Relaxed point defects in TaN2Al (P63mc)

Each is one defect in a periodic cell, named by the atoms that it adds and removes. Nearby atoms may have rearranged, and its site needn't be the most stable one. Unless it was free, the lattice is the bulk crystal's, which may come from another functional.

One interstitial H atom (Al6HN12Ta6), relaxed in r2SCAN with the lattice free:
25
Lattice="-4.4343 -2.5602 0.4133 4.4415 -2.5725 -0.2067 -0.7415 -0.4283 10.7114" pbc="T T T"
Ta 1.943 -2.304 0.127
Ta -1.016 -2.3 0.334
Ta -3.973 -2.295 0.555
N 0.561 -3.096 1.644
N -0.926 -0.536 1.647
N -2.393 -3.1 1.851
Al 0.644 -1.342 2.801
Al -0.832 -3.905 3.008
Al -2.313 -1.336 3.007
N 2.194 -2.156 3.753
N -0.762 -2.157 3.96
N -3.718 -2.148 4.162
Ta 0.822 -2.951 5.375
Ta -0.662 -0.383 5.355
Ta -2.136 -2.947 5.582
N 2.362 -2.036 6.446
N -0.574 -2.071 6.652
N -3.51 -2.028 6.856
H -4.918 -2.84 8.362
Al -0.452 -1.852 8.441
Al -1.821 -4.6 8.648
Al -3.515 -2.031 8.662
N -0.38 -3.564 9.494
N -1.933 -1.117 9.505
N -3.268 -3.682 9.701
